Relaxed structures from a DFT study of Ta(NMe2)5 adsorbed on Mo(110), with half a layer of O in threefold hollows (2×1)

They can include metastable forms and reference structures, such as a clean host or a free molecule. Learned potentials proposed many of the starting structures, and made any amorphous part.

A slab (C10H30Mo64N5O8Ta), relaxed in r2SCAN+rVV10 with the first 32 atoms held:
118
Lattice="10.8912 0 0 -3.6304 10.2683 0 0 0 32" pbc="T T F"
Mo 0.908 1.284 5
Mo 3.63 1.284 5
Mo 6.353 1.284 5
Mo 9.076 1.284 5
Mo 0 3.851 5
Mo 2.723 3.851 5
Mo 5.446 3.851 5
Mo 8.168 3.851 5
Mo -0.908 6.418 5
Mo 1.815 6.418 5
Mo 4.538 6.418 5
Mo 7.261 6.418 5
Mo -1.815 8.985 5
Mo 0.908 8.985 5
Mo 3.63 8.985 5
Mo 6.353 8.985 5
Mo 0 0 7.223
Mo 2.723 0 7.223
Mo 5.446 0 7.223
Mo 8.168 0 7.223
Mo -0.908 2.567 7.223
Mo 1.815 2.567 7.223
Mo 4.538 2.567 7.223
Mo 7.261 2.567 7.223
Mo -1.815 5.134 7.223
Mo 0.908 5.134 7.223
Mo 3.63 5.134 7.223
Mo 6.353 5.134 7.223
Mo -2.723 7.701 7.223
Mo 0 7.701 7.223
Mo 2.723 7.701 7.223
Mo 5.446 7.701 7.223
Mo 3.609 1.3 9.429
Mo 9.059 1.304 9.422
Mo 2.704 3.864 9.431
Mo 8.149 3.867 9.433
Mo 1.799 6.434 9.434
Mo 7.242 6.431 9.43
Mo 0.893 8.997 9.433
Mo 6.337 8.996 9.424
Mo 0.9 1.292 9.484
Mo 6.346 1.293 9.478
Mo -0.004 3.859 9.488
Mo 5.439 3.858 9.488
Mo -0.913 6.426 9.486
Mo 4.531 6.428 9.488
Mo -1.82 8.993 9.485
Mo 3.628 8.993 9.482
Mo 5.33 0.083 11.616
Mo 10.786 0.08 11.618
Mo 4.423 2.647 11.635
Mo 9.867 2.643 11.638
Mo 3.517 5.209 11.631
Mo 8.962 5.217 11.633
Mo 8.053 7.78 11.635
Mo 1.831 2.532 11.703
Mo 7.275 2.538 11.695
Mo 0.92 5.096 11.696
Mo 6.37 5.103 11.703
Mo 0.005 7.667 11.687
Mo 5.466 7.67 11.691
Mo 2.602 7.762 11.668
Mo -0.891 10.236 11.7
Mo 4.556 10.233 11.667
O 1.301 0.906 12.823
O 6.764 0.894 12.802
O 0.398 3.474 12.822
O 5.842 3.475 12.825
O -0.501 6.046 12.821
O 4.933 6.042 12.822
O -1.413 8.609 12.822
O 4.062 8.642 12.811
H 2.233 7.292 13.918
H 8.733 2.238 14.038
H 9.487 0.698 14.52
H 4.228 0.824 14.513
H 6.699 8.564 14.495
H 1.458 8.808 14.488
H 5.242 7.582 14.735
H 5.657 1.835 14.763
C 1.872 7.858 14.828
C 9.076 1.63 14.915
H 1.055 7.224 15.206
C 4.866 1.306 15.283
C 6.044 8.094 15.256
H 9.892 2.218 15.363
H 3.735 6.111 15.419
H 7.169 3.314 15.516
N 8.002 1.391 15.832
H 4.218 2.031 15.798
H 6.67 7.349 15.772
N 2.922 8.039 15.771
N 5.399 0.329 16.2
C 3.391 6.748 16.248
N 5.525 9.078 16.174
H -0.028 9.468 16.177
H -3.543 10.164 16.163
C 7.506 2.661 16.336
Ta 3.651 9.842 16.444
H 2.578 6.211 16.757
H 8.303 3.197 16.872
H 4.218 6.866 16.947
C 6.633 9.72 16.87
C 0.671 9.93 16.889
H 6.668 2.515 17.016
H 9.908 0.24 17.535
H 3.723 0.385 17.481
H 7.188 8.984 17.469
H 1.039 9.152 17.558
N 3.648 9.813 18.423
H 5.016 8.228 18.616
H 5.911 1.125 18.658
C 4.412 8.884 19.239
C 6.524 0.46 19.263
H 7.197 1.069 19.88
H 3.744 8.266 19.853
H 5.082 9.424 19.922
H 2.232 10.175 19.945

A slab (C10H30Mo64N5O8Ta), relaxed in r2SCAN+rVV10 with the first 32 atoms held:
118
Lattice="10.8912 0 0 -3.6304 10.2683 0 0 0 32" pbc="T T F"
Mo 0.908 1.284 5
Mo 3.63 1.284 5
Mo 6.353 1.284 5
Mo 9.076 1.284 5
Mo 0 3.851 5
Mo 2.723 3.851 5
Mo 5.446 3.851 5
Mo 8.168 3.851 5
Mo -0.908 6.418 5
Mo 1.815 6.418 5
Mo 4.538 6.418 5
Mo 7.261 6.418 5
Mo -1.815 8.985 5
Mo 0.908 8.985 5
Mo 3.63 8.985 5
Mo 6.353 8.985 5
Mo 0 0 7.223
Mo 2.723 0 7.223
Mo 5.446 0 7.223
Mo 8.168 0 7.223
Mo -0.908 2.567 7.223
Mo 1.815 2.567 7.223
Mo 4.538 2.567 7.223
Mo 7.261 2.567 7.223
Mo -1.815 5.134 7.223
Mo 0.908 5.134 7.223
Mo 3.63 5.134 7.223
Mo 6.353 5.134 7.223
Mo -2.723 7.701 7.223
Mo 0 7.701 7.223
Mo 2.723 7.701 7.223
Mo 5.446 7.701 7.223
Mo 3.615 1.298 9.435
Mo 9.06 1.298 9.428
Mo 2.705 3.863 9.431
Mo 8.152 3.867 9.427
Mo 1.794 6.435 9.426
Mo 7.241 6.437 9.431
Mo 0.889 8.999 9.431
Mo 6.335 8.999 9.429
Mo 0.902 1.292 9.485
Mo 6.342 1.295 9.486
Mo -0.004 3.857 9.487
Mo 5.441 3.86 9.485
Mo -0.913 6.427 9.486
Mo 4.532 6.428 9.482
Mo -1.82 8.992 9.485
Mo 3.624 8.994 9.485
Mo 5.327 0.069 11.641
Mo 10.774 0.077 11.632
Mo 9.87 2.647 11.641
Mo 3.521 5.228 11.609
Mo 8.971 5.216 11.624
Mo 2.611 7.782 11.633
Mo 8.054 7.784 11.636
Mo 1.826 2.537 11.694
Mo 7.283 2.541 11.677
Mo 4.421 2.639 11.654
Mo 0.927 5.104 11.699
Mo 6.371 5.104 11.697
Mo 0.017 7.668 11.698
Mo 5.461 7.673 11.7
Mo -0.902 10.232 11.692
Mo 4.554 10.234 11.686
O 1.301 0.902 12.819
O 6.76 0.929 12.798
O 0.411 3.483 12.823
O 5.885 3.47 12.821
O -0.511 6.042 12.819
O 4.927 6.044 12.819
O -1.413 8.61 12.822
O 4.028 8.616 12.826
H 3.399 2.693 13.808
H 1.812 9.518 14.288
H 9.103 2.327 14.367
H 4.227 4.147 14.42
H 6.829 5.62 14.407
H 4.286 0.58 14.54
H 8.116 0.881 14.638
C 3.545 3.36 14.734
H 2.537 3.768 14.905
H 7.977 4.35 14.875
C 8.747 1.609 15.141
C 1.277 10.112 15.052
C 7.263 5.076 15.264
H 9.65 1.11 15.523
H 4.815 5.94 15.553
H 3.674 9.246 15.625
H 0.612 9.406 15.572
H 2.471 1.209 15.757
N 4.047 2.635 15.839
H 7.81 5.825 15.855
N 5.838 0.479 15.955
N 6.23 4.432 16.045
N 8.023 2.272 16.191
H 9.537 3.739 16.442
C 5.232 5.423 16.428
C 3.144 9.744 16.449
C 2.997 1.852 16.476
Ta 6.014 2.45 16.469
H 2.247 2.517 16.927
C 8.931 3.036 17.031
H 4.414 4.96 16.981
H 2.605 8.962 17.003
H 5.689 6.194 17.066
H 3.88 10.194 17.116
H 3.408 1.215 17.259
H 9.627 2.364 17.552
H 8.386 3.613 17.78
N 5.824 2.435 18.434
H 5.357 0.389 18.572
H 6.267 4.473 18.706
C 5.503 1.255 19.217
C 6.01 3.592 19.292
H 4.584 1.412 19.798
H 6.308 1.026 19.928
H 5.095 3.809 19.86
H 6.815 3.413 20.018

A slab (C10H30Mo64N5O8Ta), relaxed in r2SCAN+rVV10 with the first 32 atoms held:
118
Lattice="10.8912 0 0 -3.6304 10.2683 0 0 0 32" pbc="T T F"
Mo 0.908 1.284 5
Mo 3.63 1.284 5
Mo 6.353 1.284 5
Mo 9.076 1.284 5
Mo 0 3.851 5
Mo 2.723 3.851 5
Mo 5.446 3.851 5
Mo 8.168 3.851 5
Mo -0.908 6.418 5
Mo 1.815 6.418 5
Mo 4.538 6.418 5
Mo 7.261 6.418 5
Mo -1.815 8.985 5
Mo 0.908 8.985 5
Mo 3.63 8.985 5
Mo 6.353 8.985 5
Mo 0 0 7.223
Mo 2.723 0 7.223
Mo 5.446 0 7.223
Mo 8.168 0 7.223
Mo -0.908 2.567 7.223
Mo 1.815 2.567 7.223
Mo 4.538 2.567 7.223
Mo 7.261 2.567 7.223
Mo -1.815 5.134 7.223
Mo 0.908 5.134 7.223
Mo 3.63 5.134 7.223
Mo 6.353 5.134 7.223
Mo -2.723 7.701 7.223
Mo 0 7.701 7.223
Mo 2.723 7.701 7.223
Mo 5.446 7.701 7.223
Mo 3.61 1.301 9.426
Mo 9.057 1.303 9.429
Mo 2.703 3.865 9.431
Mo 8.15 3.865 9.429
Mo 1.799 6.433 9.436
Mo 7.246 6.432 9.428
Mo 0.891 8.997 9.431
Mo 6.338 9 9.427
Mo 0.902 1.293 9.485
Mo 6.348 1.293 9.482
Mo -0.005 3.858 9.486
Mo 5.44 3.859 9.483
Mo -0.914 6.427 9.487
Mo 4.528 6.429 9.484
Mo -1.819 8.992 9.487
Mo 3.627 8.994 9.485
Mo 5.337 0.09 11.611
Mo 10.787 0.084 11.621
Mo 4.425 2.648 11.632
Mo 9.87 2.649 11.636
Mo 3.512 5.204 11.636
Mo 8.96 5.21 11.632
Mo 8.054 7.778 11.647
Mo 1.832 2.534 11.7
Mo 7.276 2.537 11.699
Mo 0.915 5.098 11.695
Mo 6.368 5.098 11.682
Mo 0.011 7.67 11.694
Mo 5.467 7.675 11.675
Mo 2.604 7.774 11.658
Mo -0.887 10.237 11.699
Mo 4.556 10.239 11.695
O 1.304 0.907 12.819
O 6.74 0.909 12.819
O 0.4 3.475 12.823
O 5.845 3.481 12.824
O -0.514 6.038 12.821
O 4.941 6.059 12.794
O -1.398 8.619 12.825
O 4.076 8.606 12.822
H 1.642 7.793 13.861
H 7.183 7.561 14.126
H 8.567 0.601 14.437
H 3.821 4.321 14.395
H 2.452 9.263 14.459
H 2.631 5.625 14.605
H 6.387 6.049 14.588
C 1.797 8.457 14.781
H 6.141 9.615 14.791
C 6.992 6.861 14.985
H 0.788 8.842 14.99
C 3.279 4.928 15.139
C 9.064 0.041 15.245
H 7.983 6.483 15.275
H 6.591 0.792 15.664
H 2.64 4.231 15.703
H 5.722 4.178 15.693
H 9.63 0.781 15.831
H 0.809 6.266 15.81
N 2.347 7.733 15.87
N 4.202 5.629 16.003
N 6.327 7.516 16.069
N 4.464 9.611 16.061
H -3.074 9.024 16.206
C 7.077 0.284 16.509
C 5.188 4.682 16.511
C 1.333 6.919 16.523
Ta 4.323 7.616 16.459
C 7.262 8.319 16.841
H 0.575 7.561 16.994
H 7.532 1.067 17.133
H 4.695 3.898 17.103
H 5.919 5.184 17.146
H 2.679 10.048 17.097
H 1.775 6.287 17.293
H 8.002 7.673 17.335
H 6.745 8.897 17.608
N 4.217 7.6 18.432
H 3.692 5.57 18.593
H 4.727 9.625 18.692
C 3.885 6.431 19.229
C 4.477 8.748 19.285
H 2.991 6.62 19.84
H 4.706 6.18 19.914
H 3.597 8.984 19.899
H 5.311 8.541 19.97

A slab (C10H30Mo64N5O8Ta), relaxed in r2SCAN+rVV10 with the first 32 atoms held:
118
Lattice="10.8912 0 0 -3.6304 10.2683 0 0 0 32" pbc="T T F"
Mo 0.908 1.284 5
Mo 3.63 1.284 5
Mo 6.353 1.284 5
Mo 9.076 1.284 5
Mo 0 3.851 5
Mo 2.723 3.851 5
Mo 5.446 3.851 5
Mo 8.168 3.851 5
Mo -0.908 6.418 5
Mo 1.815 6.418 5
Mo 4.538 6.418 5
Mo 7.261 6.418 5
Mo -1.815 8.985 5
Mo 0.908 8.985 5
Mo 3.63 8.985 5
Mo 6.353 8.985 5
Mo 0 0 7.223
Mo 2.723 0 7.223
Mo 5.446 0 7.223
Mo 8.168 0 7.223
Mo -0.908 2.567 7.223
Mo 1.815 2.567 7.223
Mo 4.538 2.567 7.223
Mo 7.261 2.567 7.223
Mo -1.815 5.134 7.223
Mo 0.908 5.134 7.223
Mo 3.63 5.134 7.223
Mo 6.353 5.134 7.223
Mo -2.723 7.701 7.223
Mo 0 7.701 7.223
Mo 2.723 7.701 7.223
Mo 5.446 7.701 7.223
Mo 3.611 1.303 9.43
Mo 9.055 1.3 9.426
Mo 2.704 3.864 9.429
Mo 8.149 3.865 9.431
Mo 1.8 6.431 9.428
Mo 7.245 6.433 9.435
Mo 0.892 9.001 9.426
Mo 6.336 8.997 9.431
Mo 0.902 1.293 9.482
Mo 6.348 1.292 9.486
Mo -0.006 3.86 9.484
Mo 5.441 3.858 9.485
Mo -0.919 6.429 9.485
Mo 4.533 6.426 9.485
Mo -1.819 8.994 9.485
Mo 3.627 8.991 9.487
Mo 5.34 0.082 11.624
Mo 10.783 0.092 11.611
Mo 4.424 2.648 11.636
Mo 9.871 2.647 11.632
Mo 3.514 5.209 11.631
Mo 8.957 5.203 11.639
Mo 2.608 7.78 11.643
Mo 1.831 2.537 11.701
Mo 7.277 2.533 11.698
Mo 0.922 5.099 11.684
Mo 6.359 5.097 11.692
Mo 0.022 7.674 11.676
Mo 5.456 7.67 11.694
Mo 8.05 7.771 11.656
Mo -0.89 10.238 11.696
Mo 4.558 10.237 11.699
O 1.296 0.908 12.821
O 6.75 0.907 12.819
O 0.399 3.481 12.826
O 5.847 3.475 12.822
O 4.931 6.036 12.819
O -0.503 6.063 12.797
O -1.372 8.605 12.82
O 4.044 8.617 12.824
H 7.065 7.782 13.81
H 9.165 4.294 14.298
H 1.816 7.428 14.271
H 3.159 0.473 14.446
H -3.004 9.229 14.449
H 7.992 5.61 14.535
H 0.901 5.949 14.61
C 7.214 8.43 14.748
H 0.704 9.474 14.846
H 6.205 8.826 14.937
C 8.62 4.885 15.055
C 1.521 6.712 15.076
C -0.005 10.182 15.273
H 2.46 6.261 15.428
H 1.168 0.728 15.646
H 0.137 4.058 15.648
H 7.96 4.176 15.578
H 6.161 6.247 15.722
N 7.728 7.681 15.833
H 4.184 0.653 15.868
N -1.353 5.539 15.957
N 0.814 7.37 16.138
N -1.006 9.507 16.07
H 2.321 8.85 16.349
C 1.62 0.203 16.499
C -0.404 4.556 16.465
C 6.686 6.875 16.455
Ta -1.195 7.514 16.457
H 5.934 7.524 16.926
H -0.933 3.77 17.025
C 1.731 8.148 16.955
H 2.08 0.971 17.138
H 0.322 5.023 17.13
H -2.804 9.983 17.067
H 7.104 6.22 17.22
H 2.442 7.484 17.468
H 1.196 8.725 17.709
N -1.362 7.482 18.425
H -1.904 5.453 18.546
H -0.845 9.499 18.721
C -1.725 6.306 19.197
C -1.121 8.618 19.297
H 8.255 6.493 19.782
H -0.928 6.041 19.905
H -2.018 8.856 19.885
H -0.31 8.399 20.006

A slab (C10H30Mo64N5O8Ta), relaxed in r2SCAN+rVV10 with the first 32 atoms held:
118
Lattice="10.8912 0 0 -3.6304 10.2683 0 0 0 32" pbc="T T F"
Mo 0.908 1.284 5
Mo 3.63 1.284 5
Mo 6.353 1.284 5
Mo 9.076 1.284 5
Mo 0 3.851 5
Mo 2.723 3.851 5
Mo 5.446 3.851 5
Mo 8.168 3.851 5
Mo -0.908 6.418 5
Mo 1.815 6.418 5
Mo 4.538 6.418 5
Mo 7.261 6.418 5
Mo -1.815 8.985 5
Mo 0.908 8.985 5
Mo 3.63 8.985 5
Mo 6.353 8.985 5
Mo 0 0 7.223
Mo 2.723 0 7.223
Mo 5.446 0 7.223
Mo 8.168 0 7.223
Mo -0.908 2.567 7.223
Mo 1.815 2.567 7.223
Mo 4.538 2.567 7.223
Mo 7.261 2.567 7.223
Mo -1.815 5.134 7.223
Mo 0.908 5.134 7.223
Mo 3.63 5.134 7.223
Mo 6.353 5.134 7.223
Mo -2.723 7.701 7.223
Mo 0 7.701 7.223
Mo 2.723 7.701 7.223
Mo 5.446 7.701 7.223
Mo 3.614 1.305 9.423
Mo 9.054 1.286 9.411
Mo 8.152 3.858 9.413
Mo 7.252 6.429 9.421
Mo 0.894 8.997 9.426
Mo 6.342 8.999 9.425
Mo 0.904 1.295 9.476
Mo 6.347 1.289 9.478
Mo -0.019 3.86 9.476
Mo 2.683 3.878 9.455
Mo 5.439 3.862 9.481
Mo -0.895 6.414 9.511
Mo 1.783 6.425 9.465
Mo 4.535 6.426 9.481
Mo -1.819 8.994 9.473
Mo 3.625 8.986 9.479
Mo 5.343 0.071 11.618
Mo 10.79 0.093 11.618
Mo 4.444 2.649 11.633
Mo 9.88 2.638 11.591
Mo 3.541 5.201 11.633
Mo 8.981 5.235 11.632
Mo 2.613 7.798 11.643
Mo 8.054 7.768 11.632
Mo 7.278 2.529 11.669
Mo 1.829 2.554 11.688
Mo 6.405 5.098 11.669
Mo 0.01 7.648 11.71
Mo 5.47 7.671 11.669
Mo 4.57 10.236 11.679
Mo -0.882 10.252 11.668
Mo 0.995 5.156 11.968
O 1.332 0.911 12.806
O 6.762 0.904 12.804
O 0.356 3.389 12.823
O 5.867 3.482 12.811
O 4.997 6.03 12.794
O 4.076 8.623 12.812
O -1.388 8.657 12.777
O -0.617 6.06 13.052
H 8.937 2.504 13.801
H 7.339 7.136 13.878
H 0.824 8.611 14.025
H 2.203 7.383 14.107
H 8.039 3.997 14.2
N 1.609 5.346 14.278
H 3.544 6.25 14.3
H 3.316 4.082 14.437
H 1.756 3.246 14.57
C 8.665 3.216 14.625
C 2.515 6.462 14.597
H -2.327 8.116 14.704
C 2.288 4.157 14.823
C 7.818 7.346 14.875
H 0.032 1.946 15.007
C 0.503 8.839 15.043
H -0.164 9.711 14.967
N -1.047 3.737 15.246
H 8.055 2.601 15.305
Ta -0.499 5.722 15.265
N 8.399 6.158 15.442
H 6.545 5.115 15.488
H 7.003 7.738 15.497
H 1.396 9.153 15.607
H 2.532 6.669 15.673
N -0.167 7.724 15.673
C -0.324 2.604 15.811
H 2.362 4.225 15.918
C 7.372 5.409 16.151
H 0.531 2.93 16.396
H 9.908 2.005 16.455
H 7.779 4.511 16.608
H -1.547 8.998 16.642
H 6.944 6.033 16.947
C -0.781 8.25 16.891
N 0.085 5.366 17.164
H 1.531 6.896 17.271
H -1.252 7.463 17.476
H -0.035 8.757 17.518
H -1.385 3.938 17.668
C 1.157 6.062 17.859
C -0.586 4.51 18.129
H 1.994 5.383 18.076
H 0.114 3.81 18.606
H 0.805 6.454 18.822
H -1.021 5.123 18.931

A slab (C10H30Mo64N5O8Ta), relaxed in r2SCAN+rVV10 with the first 32 atoms held:
118
Lattice="10.8912 0 0 -3.6304 10.2683 0 0 0 32" pbc="T T F"
Mo 0.908 1.284 5
Mo 3.63 1.284 5
Mo 6.353 1.284 5
Mo 9.076 1.284 5
Mo 0 3.851 5
Mo 2.723 3.851 5
Mo 5.446 3.851 5
Mo 8.168 3.851 5
Mo -0.908 6.418 5
Mo 1.815 6.418 5
Mo 4.538 6.418 5
Mo 7.261 6.418 5
Mo -1.815 8.985 5
Mo 0.908 8.985 5
Mo 3.63 8.985 5
Mo 6.353 8.985 5
Mo 0 0 7.223
Mo 2.723 0 7.223
Mo 5.446 0 7.223
Mo 8.168 0 7.223
Mo -0.908 2.567 7.223
Mo 1.815 2.567 7.223
Mo 4.538 2.567 7.223
Mo 7.261 2.567 7.223
Mo -1.815 5.134 7.223
Mo 0.908 5.134 7.223
Mo 3.63 5.134 7.223
Mo 6.353 5.134 7.223
Mo -2.723 7.701 7.223
Mo 0 7.701 7.223
Mo 2.723 7.701 7.223
Mo 5.446 7.701 7.223
Mo 0.873 1.284 9.446
Mo 3.61 1.31 9.45
Mo 9.043 1.31 9.435
Mo 8.15 3.855 9.449
Mo 1.803 6.442 9.409
Mo 7.242 6.431 9.422
Mo 0.892 9.009 9.424
Mo 6.328 8.985 9.408
Mo 6.329 1.302 9.518
Mo 2.73 3.838 9.454
Mo 5.464 3.843 9.536
Mo 0.007 3.852 9.475
Mo -0.912 6.431 9.468
Mo 4.534 6.422 9.465
Mo -1.821 8.99 9.47
Mo 3.631 8.998 9.477
Mo 5.324 0.139 11.648
Mo 10.767 0.073 11.557
Mo 0.904 5.127 11.626
Mo 3.552 5.239 11.577
Mo 8.962 5.25 11.598
Mo 2.622 7.784 11.591
Mo 8.075 7.777 11.633
Mo 1.853 2.57 11.735
Mo 9.882 2.622 11.659
Mo 6.366 5.045 11.703
Mo 0.038 7.689 11.671
Mo 5.485 7.664 11.671
Mo -0.902 10.233 11.664
Mo 4.529 10.225 11.682
Mo 7.341 2.57 11.821
Mo 4.438 2.602 11.864
O 1.263 0.831 12.774
O 0.419 3.534 12.802
O -0.468 6.07 12.789
O 5.011 6.053 12.797
O -1.399 8.608 12.814
O 4.073 8.578 12.806
O 6.812 0.88 13.032
O 5.979 3.337 13.189
N 3.038 2.886 13.53
H 2.718 5.038 13.546
H -0.352 1.76 13.973
N 8.565 2.618 13.968
H 2.407 9.264 14.001
H 8.287 4.718 14.118
H 9.223 0.608 14.248
C 2.886 4.168 14.214
H 3.145 0.905 14.306
H -0.927 4.182 14.323
C 9.561 1.631 14.438
H 0.674 9.222 14.432
C 8.925 3.934 14.54
H 6.166 5.186 14.487
C 2.858 1.907 14.609
H 1.984 4.16 14.84
H 3.763 4.384 14.825
C 1.69 9.434 14.796
H 1.807 1.893 14.922
Ta 6.585 2.075 14.859
N 5.42 0.51 15.33
H 9.715 1.743 15.512
H 3.468 2.21 15.46
H 8.795 3.946 15.626
C 6.028 5.065 15.553
H 1.904 8.695 15.583
H 5.099 5.582 15.823
N 5.994 3.662 15.952
H 6.846 5.577 16.081
H 3.899 9.731 16.06
H 3.754 0.022 16.506
N 7.624 1.528 16.523
C 4.738 0.494 16.619
H 5.434 10.262 16.739
C 7.976 0.138 16.787
H 4.575 1.485 17.024
C 5.557 3.635 17.345
H 9.408 2.269 17.417
H 8.051 3.403 17.389
H 4.473 3.81 17.411
H 1.677 10.175 17.351
C 8.314 2.354 17.495
H 5.794 2.693 17.83
H 4.032 10.108 17.796
H 6.042 4.439 17.911
H 8.052 2.035 18.515

A slab (C10H30Mo64N5O8Ta), relaxed in rev-vdW-DF2 with the first 32 atoms held:
118
Lattice="10.9054 0 0 -3.6351 10.2817 0 0 0 32.0416" pbc="T T F"
Mo 0.909 1.286 5.007
Mo 3.635 1.286 5.007
Mo 6.361 1.286 5.007
Mo 9.088 1.286 5.007
Mo 0 3.856 5.007
Mo 2.727 3.856 5.007
Mo 5.453 3.856 5.007
Mo 8.179 3.856 5.007
Mo -0.909 6.426 5.007
Mo 1.817 6.426 5.007
Mo 4.544 6.426 5.007
Mo 7.27 6.426 5.007
Mo -1.817 8.997 5.007
Mo 0.909 8.997 5.007
Mo 3.635 8.997 5.007
Mo 6.361 8.997 5.007
Mo 0 0 7.232
Mo 2.727 0 7.232
Mo 5.453 0 7.232
Mo 8.179 0 7.232
Mo -0.909 2.57 7.232
Mo 1.817 2.57 7.232
Mo 4.544 2.57 7.232
Mo 7.27 2.57 7.232
Mo -1.817 5.141 7.232
Mo 0.909 5.141 7.232
Mo 3.635 5.141 7.232
Mo 6.361 5.141 7.232
Mo -2.727 7.711 7.232
Mo 0 7.711 7.232
Mo 2.727 7.711 7.232
Mo 5.453 7.711 7.232
Mo 3.613 1.302 9.44
Mo 9.069 1.306 9.433
Mo 2.705 3.87 9.441
Mo 8.158 3.873 9.444
Mo 1.8 6.443 9.445
Mo 7.25 6.439 9.441
Mo 0.892 9.009 9.444
Mo 6.344 9.009 9.435
Mo 0.901 1.294 9.496
Mo 6.353 1.295 9.49
Mo -0.006 3.863 9.5
Mo 5.444 3.863 9.499
Mo -0.916 6.434 9.498
Mo 4.535 6.436 9.499
Mo -1.824 9.004 9.497
Mo 3.631 9.004 9.493
Mo 5.336 0.088 11.632
Mo 10.796 0.087 11.634
Mo 3.518 5.224 11.646
Mo 1.825 2.543 11.712
Mo 7.276 2.546 11.705
Mo 4.426 2.658 11.65
Mo 9.876 2.653 11.654
Mo 0.913 5.111 11.706
Mo 6.37 5.115 11.713
Mo 8.97 5.23 11.65
Mo -0.003 7.684 11.697
Mo 5.463 7.686 11.699
Mo 2.602 7.779 11.682
Mo 8.06 7.797 11.651
Mo -0.9 10.256 11.711
Mo 4.553 10.253 11.68
O 1.307 0.912 12.847
O 6.773 0.9 12.828
O 0.401 3.484 12.847
O 5.853 3.482 12.849
O -0.5 6.058 12.845
O 4.944 6.053 12.846
O -1.412 8.624 12.846
O 4.072 8.655 12.838
H 2.194 7.346 13.948
H 8.795 2.122 14.141
H 9.509 0.551 14.622
H 6.718 8.487 14.628
H 1.43 8.848 14.591
H 4.23 0.843 14.657
H 5.222 7.531 14.809
H 5.726 1.788 14.863
C 1.834 7.873 14.893
C 9.132 1.504 15.019
H 1.004 7.224 15.241
C 4.913 1.304 15.411
H 3.663 6.053 15.439
C 6.034 8.005 15.366
H 9.979 2.068 15.462
H 7.273 3.259 15.637
H 4.311 2.076 15.934
H 6.635 7.217 15.867
N 2.887 7.997 15.85
N 8.058 1.304 15.956
N 5.417 0.308 16.336
C 3.323 6.676 16.291
N 5.525 8.97 16.317
H -0.06 9.513 16.323
H -3.533 10.035 16.36
C 7.604 2.594 16.461
Ta 3.654 9.78 16.571
H 2.485 6.139 16.777
H 8.429 3.113 16.986
H 4.151 6.75 17.007
C 6.64 9.569 17.049
C 0.661 9.963 17.035
H 6.766 2.476 17.159
H 3.737 0.435 17.624
H 7.186 8.795 17.624
H 9.924 0.059 17.748
H 1.007 9.174 17.717
N 3.638 9.724 18.561
H 4.878 8.021 18.731
H 6.027 1.131 18.809
C 6.589 0.407 19.411
C 4.322 8.72 19.366
H 7.312 0.961 20.041
H 3.597 8.143 19.973
H 5.036 9.196 20.067
H 2.243 10.18 20.092

A slab (C10H30Mo64N5O8Ta), relaxed in vdW-DF2 with the first 32 atoms held:
118
Lattice="11.1831 0 0 -3.7277 10.5435 0 0 0 32.8576" pbc="T T F"
Mo 0.932 1.318 5.134
Mo 3.727 1.318 5.134
Mo 6.523 1.318 5.134
Mo 9.319 1.318 5.134
Mo 0 3.954 5.134
Mo 2.796 3.954 5.134
Mo 5.592 3.954 5.134
Mo 8.387 3.954 5.134
Mo -0.932 6.59 5.134
Mo 1.864 6.59 5.134
Mo 4.66 6.59 5.134
Mo 7.456 6.59 5.134
Mo -1.864 9.226 5.134
Mo 0.932 9.226 5.134
Mo 3.727 9.226 5.134
Mo 6.523 9.226 5.134
Mo 0 0 7.417
Mo 2.796 0 7.417
Mo 5.592 0 7.417
Mo 8.387 0 7.417
Mo -0.932 2.636 7.417
Mo 1.864 2.636 7.417
Mo 4.66 2.636 7.417
Mo 7.456 2.636 7.417
Mo -1.864 5.272 7.417
Mo 0.932 5.272 7.417
Mo 3.727 5.272 7.417
Mo 6.523 5.272 7.417
Mo -2.796 7.907 7.417
Mo 0 7.907 7.417
Mo 2.796 7.907 7.417
Mo 5.592 7.907 7.417
Mo 0.928 1.326 9.74
Mo 3.705 1.336 9.681
Mo 6.519 1.328 9.735
Mo 9.3 1.338 9.677
Mo -0.002 3.962 9.742
Mo 2.774 3.97 9.684
Mo 5.587 3.962 9.743
Mo 8.366 3.973 9.684
Mo -0.935 6.598 9.741
Mo 1.845 6.607 9.684
Mo 4.656 6.598 9.742
Mo 7.435 6.606 9.683
Mo -1.867 9.234 9.74
Mo 0.912 9.242 9.683
Mo 3.726 9.233 9.736
Mo 6.505 9.24 9.677
Mo 5.456 0.09 11.932
Mo 11.054 0.085 11.937
Mo 4.525 2.723 11.948
Mo 10.115 2.722 11.947
Mo 3.596 5.357 11.949
Mo 9.185 5.359 11.948
Mo 8.253 7.994 11.948
Mo 1.893 2.594 12.017
Mo 7.482 2.598 12.009
Mo 0.961 5.229 12.013
Mo 6.553 5.232 12.02
Mo 0.022 7.866 12.003
Mo 5.623 7.868 12.005
Mo 2.658 7.982 11.957
Mo -0.902 10.504 12.015
Mo 4.689 10.502 11.99
O 1.337 0.922 13.143
O 6.941 0.914 13.131
O 0.41 3.56 13.142
O 6.001 3.559 13.147
O -0.519 6.198 13.139
O 5.069 6.2 13.147
O -1.45 8.832 13.142
O 4.155 8.849 13.129
H 2.14 7.768 14.565
H 8.996 2.265 14.653
H 9.716 0.739 15.205
H 4.3 1.011 15.224
H 6.853 8.948 15.25
H 1.405 9.26 15.187
H 5.846 1.872 15.278
H 5.303 8.085 15.273
C 9.326 1.696 15.547
C 1.805 8.293 15.486
C 5.035 1.494 15.893
H 3.722 6.516 15.939
H 0.987 7.679 15.893
C 6.106 8.459 15.9
H 10.149 2.278 15.987
H 7.406 3.451 16.049
H 4.515 2.344 16.364
H 6.617 7.606 16.373
N 2.906 8.434 16.432
N 8.219 1.52 16.486
C 3.386 7.09 16.816
N 5.529 0.546 16.901
C 7.735 2.85 16.91
N 5.592 9.4 16.906
H -0.071 10.051 16.991
H 7.46 10.442 17.037
Ta 3.695 10.242 17.144
H 2.573 6.522 17.288
H 8.545 3.404 17.405
H 4.215 7.154 17.517
H 6.901 2.764 17.603
C 6.726 9.943 17.687
C 0.653 10.542 17.658
H 3.847 0.806 18.179
H 7.254 9.132 18.21
H 10.11 0.122 18.428
H 0.983 9.812 18.397
N 3.677 10.215 19.167
H 6.371 1.508 19.407
H 4.704 8.37 19.371
C 6.832 0.733 20.015
C 4.242 9.132 19.994
H 7.611 1.195 20.638
H 3.459 8.659 20.602
H 6.068 0.322 20.689
H 5.005 9.525 20.681
